Relaxed structures from a DFT study of these cases:
- a full inhibitor layer of methoxytrimethylsilane (bound by SiMe3(OMe) + H* → SiC3H9* + CH4O) on amorphous Al2O3 with 7.2 OH per nm²
- an inhibitor layer of methoxytrimethylsilane (bound by SiMe3(OMe) + H* → SiC3H9* + CH4O) on amorphous Al2O3 with 7.2 OH per nm²

They can include metastable forms and reference structures, such as a clean host or a free molecule. Learned potentials proposed many of the starting structures, and made any amorphous part.

A slab (Al36H14O61), relaxed in r2SCAN+rVV10 with the first 52 atoms held:
111
Lattice="10.3634 0 0 -0.0736 10.699 0 0 0 27.5" pbc="T T F"
H 0.559 4.656 6
H 9.607 0.713 6.199
H 5.632 10.403 6.731
O 0.467 5.129 6.829
O 9.748 10.666 6.761
H 9.216 6.821 7.071
O 5.081 10.394 7.52
H 5.85 3.325 7.611
H 1.074 0.032 7.696
O 8.667 6.339 7.703
O 9.895 2.857 7.856
O 7.309 9.059 7.923
O 7.394 1.112 8.008
O 5.21 2.731 8.013
O 2.407 3.369 8.13
Al 9.449 4.684 8.081
Al 1.776 5.05 8.104
O 2.843 6.349 8.106
Al 8.641 10.293 8.097
O 1.708 0.529 8.281
Al 1.059 2.227 8.485
Al 5.694 1.061 8.626
O 7.882 4.029 8.639
O 9.609 8.793 8.656
Al 8.473 2.212 8.85
Al 5.698 9.097 8.78
Al 8.071 7.672 8.858
O 3.776 9.044 9.201
Al 3.864 3.176 9.336
O 0.419 4.942 9.326
O 9.387 0.712 9.424
Al 3.141 7.388 9.432
O 4.031 1.361 9.509
O 6.329 7.542 9.528
Al 2.936 10.63 9.5
O 5.972 10.427 9.972
Al 6.879 4.149 10.114
O 0.801 2.328 10.245
O 5.134 4.168 10.174
Al 10.305 8.272 10.16
O 1.593 7.613 10.329
O 9.011 7.104 10.36
O 7.605 2.534 10.503
O 2.728 4.054 10.619
Al 0.226 0.58 10.739
O 4.096 6.629 10.674
Al 0.954 4.024 10.781
O 1.936 10.629 10.955
O 7.274 5.504 11.122
Al 5.875 6.843 11.183
O 9.971 9.604 11.252
Al 4.009 4.947 11.604
Al 5.878 10.121 11.641
Al 8.894 5.927 11.706
O 10.07 4.555 11.959
Al 8.005 1.817 12.093
Al 1.992 7.279 12.08
O 9.726 1.315 12.201
O 6.366 8.452 12.193
O 4.379 10.545 12.499
O 6.869 0.555 12.584
O 2.478 5.653 12.565
O 5.236 5.974 12.619
O 0.284 7.436 12.673
Al 2.545 10.401 12.687
O 4.49 3.604 12.811
Al 10.099 9.139 12.902
O 2.749 8.531 13.067
O 7.603 3.119 13.178
O 2.296 1.445 13.295
O 8.628 5.929 13.515
O 0.889 10.241 13.525
Al 0.37 1.226 13.717
Al 3.503 2.55 13.797
Al 6.011 3.34 13.812
Al 9.706 4.349 13.836
Al 7.071 8.512 13.871
Al 5.356 0.233 14.038
O 8.82 8.613 13.955
Al 2.261 5.397 14.295
Al 5.145 6.151 14.322
O 0.219 2.888 14.366
O 5.053 1.911 14.497
Al 9.957 7.052 14.459
O 0.562 5.527 14.555
H 1.619 3.339 14.839
O 2.579 3.715 14.804
O 6.5 7.15 14.803
O 6.613 9.985 14.789
O 9.412 0.84 14.936
O 6.038 4.725 14.934
O 3.501 6.551 14.882
Al 2.855 8.346 14.934
O 3.879 10.003 14.904
Al 7.656 5.632 15.101
O 0.996 8.054 15.178
O 8.651 4.16 15.36
Al 8.02 10.664 15.681
Al 9.237 2.507 15.777
O 8.861 6.763 15.946
H 3.897 10.074 15.876
H 0.861 8.341 16.09
O 7.586 1.607 16.271
H 8.563 7.606 16.346
O 3.042 8.594 16.689
O 8.403 9.425 16.837
H 7.032 1.857 17.012
O 10.125 2.413 17.254
H 3.106 7.844 17.278
H 8.955 9.66 17.585
H 0.013 3.205 17.723

A slab (Al36C6H30O61Si2), relaxed in r2SCAN+rVV10 with the first 52 atoms held:
135
Lattice="10.3634 0 0 -0.0736 10.699 0 0 0 27.5" pbc="T T F"
H 0.559 4.656 6
H 9.607 0.713 6.199
H 5.632 10.403 6.731
O 0.467 5.129 6.829
O 9.748 10.666 6.761
H 9.216 6.821 7.071
O 5.081 10.394 7.52
H 5.85 3.325 7.611
H 1.074 0.032 7.696
O 8.667 6.339 7.703
O 9.895 2.857 7.856
O 7.309 9.059 7.923
O 7.394 1.112 8.008
O 5.21 2.731 8.013
O 2.407 3.369 8.13
Al 9.449 4.684 8.081
Al 1.776 5.05 8.104
O 2.843 6.349 8.106
Al 8.641 10.293 8.097
O 1.708 0.529 8.281
Al 1.059 2.227 8.485
Al 5.694 1.061 8.626
O 7.882 4.029 8.639
O 9.609 8.793 8.656
Al 8.473 2.212 8.85
Al 5.698 9.097 8.78
Al 8.071 7.672 8.858
O 3.776 9.044 9.201
Al 3.864 3.176 9.336
O 0.419 4.942 9.326
O 9.387 0.712 9.424
Al 3.141 7.388 9.432
O 4.031 1.361 9.509
O 6.329 7.542 9.528
Al 2.936 10.63 9.5
O 5.972 10.427 9.972
Al 6.879 4.149 10.114
O 0.801 2.328 10.245
O 5.134 4.168 10.174
Al 10.305 8.272 10.16
O 1.593 7.613 10.329
O 9.011 7.104 10.36
O 7.605 2.534 10.503
O 2.728 4.054 10.619
Al 0.226 0.58 10.739
O 4.096 6.629 10.674
Al 0.954 4.024 10.781
O 1.936 10.629 10.955
O 7.274 5.504 11.122
Al 5.875 6.843 11.183
O 9.971 9.604 11.252
Al 4.009 4.947 11.604
Al 5.879 10.122 11.642
Al 8.892 5.928 11.702
O 10.067 4.554 11.954
Al 8.006 1.816 12.092
Al 1.994 7.277 12.081
O 9.728 1.313 12.203
O 6.369 8.454 12.197
O 4.382 10.545 12.504
O 6.874 0.552 12.584
O 2.476 5.649 12.566
O 5.237 5.973 12.618
O 0.285 7.44 12.671
Al 2.548 10.397 12.688
O 4.49 3.601 12.81
Al 10.1 9.142 12.902
O 2.752 8.53 13.07
O 7.602 3.119 13.173
O 2.299 1.442 13.299
O 8.627 5.936 13.507
O 0.892 10.24 13.525
Al 0.377 1.226 13.716
Al 3.506 2.548 13.798
Al 6.012 3.341 13.809
Al 9.705 4.351 13.827
Al 7.074 8.52 13.876
Al 5.359 0.232 14.045
O 8.825 8.62 13.964
Al 2.26 5.391 14.3
Al 5.144 6.153 14.321
O 0.219 2.891 14.36
O 5.058 1.913 14.5
O 0.559 5.53 14.54
Al 9.961 7.055 14.451
H 1.623 3.338 14.85
O 2.581 3.711 14.807
O 6.501 7.152 14.802
O 6.623 9.995 14.799
O 9.431 0.841 14.947
O 6.038 4.726 14.93
O 3.5 6.544 14.874
Al 2.861 8.338 14.941
O 3.883 10.002 14.913
Al 7.653 5.631 15.09
O 0.996 8.056 15.187
O 8.649 4.162 15.345
Al 8.041 10.66 15.696
Al 9.253 2.518 15.768
O 8.861 6.759 15.938
H 3.914 10.065 15.884
H 0.818 8.399 16.072
O 7.624 1.613 16.296
H 8.553 7.598 16.332
O 3.102 8.557 16.687
O 8.464 9.476 16.877
H 7.033 1.875 17.002
H 0.635 5.603 17.138
O 10.177 2.57 17.222
H 3.033 7.802 17.271
H 2.092 4.681 17.562
H 0.638 0.342 17.938
C 1.127 5.039 17.935
H 1.127 9.362 17.939
H 8.251 4.797 18.258
Si 9.029 9.551 18.428
C 0.454 10.071 18.431
Si 0.049 3.595 18.461
H 9.429 7.114 18.626
H 1.32 5.717 18.772
H 8.279 1.106 19.011
C 8.757 4.245 19.056
H 7.806 7.521 19.181
C 8.847 7.855 19.176
H 6.948 10.587 19.314
C 8.092 0.098 19.388
H 8.104 3.427 19.371
H 0.818 10.182 19.456
H 1.835 2.255 19.551
C 0.889 2.7 19.869
H 8.86 4.925 19.905
H 9.201 7.848 20.211
H 0.261 1.895 20.259
H 8.356 0.093 20.448
H 1.102 3.385 20.694
